Relaxed crystal structures

Mg2Al2Te5 (P-3m1), relaxed in r2SCAN+rVV10:
{"group": "P-3m1", "cell": {"a": 4.215, "c": 17.465}, "sites": [["Mg", "2d", "1/3", "2/3", 0.099], ["Al", "2d", "1/3", "2/3", 0.6697], ["Te", "1a", 0, 0, 0], ["Te", "2d", "1/3", "2/3", 0.3978], ["Te", "2d", "1/3", "2/3", 0.8139]]}
